Relaxed surfaces of Zr5O2 (C2/c)

Miller indices refer to the conventional cell with roughly a = 14.3 Å, b = 5.7 Å, c = 6.1 Å, beta = 105.0°. A slab's termination, or an adsorbate's site, needn't be the most stable one. Unless it was free, the lattice is the bulk crystal's, which may come from another functional.

A (22-1) slab (16 O and 40 Zr atoms), relaxed in r2SCAN:
56
Lattice="7.6736 0 0 -2.683 12.5521 0 0 0 24.916" pbc="T T F"
O -0.283 9.325 7.751
Zr 1.235 10.525 8.488
O 4.159 0.257 8.579
Zr -0.188 2.995 8.636
Zr 5.346 5.503 8.586
O 3.492 10.362 8.585
Zr 1.946 0.475 8.742
Zr 3.265 8.07 8.738
Zr -1.919 10.087 8.784
Zr 0.174 7.645 8.903
Zr 6.399 0.023 9.03
Zr 4.427 2.481 9.018
Zr 2.352 4.972 8.96
O 0.296 1.272 9.988
O 5.939 3.818 9.985
Zr 3.997 0.095 11.01
Zr 1.867 2.648 10.988
Zr -0.19 5.143 10.965
Zr 5.45 7.7 10.972
Zr 3.367 10.154 10.98
O 0.046 7.391 11.147
O 2.076 4.927 11.199
Zr 4.342 4.635 11.363
Zr 0.292 9.664 11.4
Zr 6.449 2.158 11.462
Zr 2.304 7.174 11.452
Zr -1.894 12.182 11.476
O 3.855 8.478 12.451
O 1.813 10.964 12.465
Zr -0.111 7.26 13.44
Zr 1.902 4.733 13.454
Zr 5.376 9.778 13.516
Zr 3.365 12.269 13.464
Zr 4.01 2.255 13.553
O 6.275 1.963 13.717
O -2.052 12.052 13.769
Zr 6.485 4.243 13.928
Zr 4.355 6.796 13.906
Zr 2.302 9.289 13.936
Zr 0.218 11.742 13.944
Zr 0.868 1.748 13.951
O 2.413 3.073 14.931
O 0.382 5.618 14.928
Zr 3.924 4.409 15.898
Zr 1.952 6.867 15.886
Zr 5.999 1.918 15.956
Zr -2.18 11.798 16.013
Zr -0.086 9.356 16.132
Zr -1.268 6.416 16.174
Zr 2.403 11.372 16.178
Zr 3.005 1.387 16.33
Zr 0.866 3.896 16.28
O 4.192 6.634 16.337
O 2.176 9.081 16.331
Zr 4.433 8.918 16.428
O -1.722 10.117 17.165

A (22-1) slab with H added as an adsorbate (1 H, 16 O and 40 Zr atoms), relaxed in r2SCAN with the first 29 atoms held:
57
Lattice="7.6736 0 0 -2.683 12.5521 0 0 0 24.916" pbc="T T F"
O -0.283 9.325 6.501
Zr 1.235 10.525 7.238
O 4.159 0.257 7.329
Zr 5.346 5.503 7.336
O 3.492 10.362 7.335
Zr -0.188 2.995 7.386
Zr 1.946 0.475 7.492
Zr 3.265 8.07 7.488
Zr -1.919 10.087 7.534
Zr 2.352 4.972 7.71
Zr 0.174 7.645 7.653
Zr 6.399 0.023 7.78
Zr 4.427 2.481 7.768
O 0.296 1.272 8.738
O 5.939 3.818 8.735
Zr 1.867 2.648 9.738
Zr -0.19 5.143 9.715
Zr 5.45 7.7 9.722
Zr 3.367 10.154 9.73
Zr 3.997 0.095 9.76
O 2.076 4.927 9.949
O 0.046 7.391 9.897
Zr 4.342 4.635 10.113
Zr 0.292 9.664 10.15
Zr 6.449 2.158 10.212
Zr 2.304 7.174 10.202
Zr -1.894 12.182 10.226
O 3.855 8.478 11.201
O 1.813 10.964 11.215
Zr 1.905 4.731 12.206
Zr -0.106 7.264 12.186
Zr 3.359 12.263 12.22
Zr 4.005 2.253 12.296
Zr 5.381 9.776 12.259
O 6.268 1.972 12.47
O -2.054 12.045 12.515
Zr 0.855 1.746 12.688
Zr 6.479 4.254 12.67
Zr 4.352 6.794 12.656
Zr 2.311 9.287 12.682
Zr 0.215 11.745 12.697
O 2.399 3.065 13.689
O 0.379 5.617 13.675
Zr 1.956 6.863 14.627
Zr 6.031 1.906 14.693
Zr 3.926 4.406 14.651
Zr -2.189 11.786 14.759
Zr -1.268 6.413 14.916
Zr -0.087 9.359 14.879
Zr 2.967 1.392 15.05
Zr 0.851 3.895 15.044
Zr 2.389 11.364 14.98
O 4.192 6.631 15.087
O 2.187 9.097 15.061
Zr 4.433 8.911 15.179
H 4.745 0.668 15.917
O -1.721 10.11 15.912

A (22-1) slab with H added as an adsorbate (1 H, 16 O and 40 Zr atoms), relaxed in r2SCAN with the first 29 atoms held:
57
Lattice="7.6736 0 0 -2.683 12.5521 0 0 0 24.916" pbc="T T F"
O -0.283 9.325 6.501
Zr 1.235 10.525 7.238
O 4.159 0.257 7.329
Zr 5.346 5.503 7.336
O 3.492 10.362 7.335
Zr -0.188 2.995 7.386
Zr 1.946 0.475 7.492
Zr 3.265 8.07 7.488
Zr -1.919 10.087 7.534
Zr 2.352 4.972 7.71
Zr 0.174 7.645 7.653
Zr 6.399 0.023 7.78
Zr 4.427 2.481 7.768
O 0.296 1.272 8.738
O 5.939 3.818 8.735
Zr 1.867 2.648 9.738
Zr -0.19 5.143 9.715
Zr 5.45 7.7 9.722
Zr 3.367 10.154 9.73
Zr 3.997 0.095 9.76
O 2.076 4.927 9.949
O 0.046 7.391 9.897
Zr 4.342 4.635 10.113
Zr 0.292 9.664 10.15
Zr 6.449 2.158 10.212
Zr 2.304 7.174 10.202
Zr -1.894 12.182 10.226
O 3.855 8.478 11.201
O 1.813 10.964 11.215
Zr 1.917 4.735 12.199
Zr -0.109 7.264 12.205
Zr 3.362 12.268 12.212
Zr 4.013 2.253 12.306
Zr 5.383 9.783 12.25
O 6.275 1.963 12.467
O -2.056 12.053 12.516
Zr 0.869 1.745 12.691
Zr 6.491 4.244 12.683
Zr 4.348 6.793 12.651
Zr 2.296 9.284 12.687
Zr 0.214 11.739 12.693
O 0.394 5.618 13.648
O 2.409 3.069 13.686
Zr 3.934 4.411 14.636
Zr 6.008 1.921 14.705
Zr 1.924 6.873 14.653
Zr -2.194 11.795 14.757
Zr -0.109 9.342 14.862
Zr 2.393 11.37 14.929
Zr 0.866 3.901 15.028
Zr -1.253 6.377 14.988
Zr 3 1.381 15.077
O 4.204 6.625 15.091
O 2.155 9.079 15.095
Zr 4.415 8.893 15.176
O -1.745 10.109 15.9
H 0.432 5.711 16.076
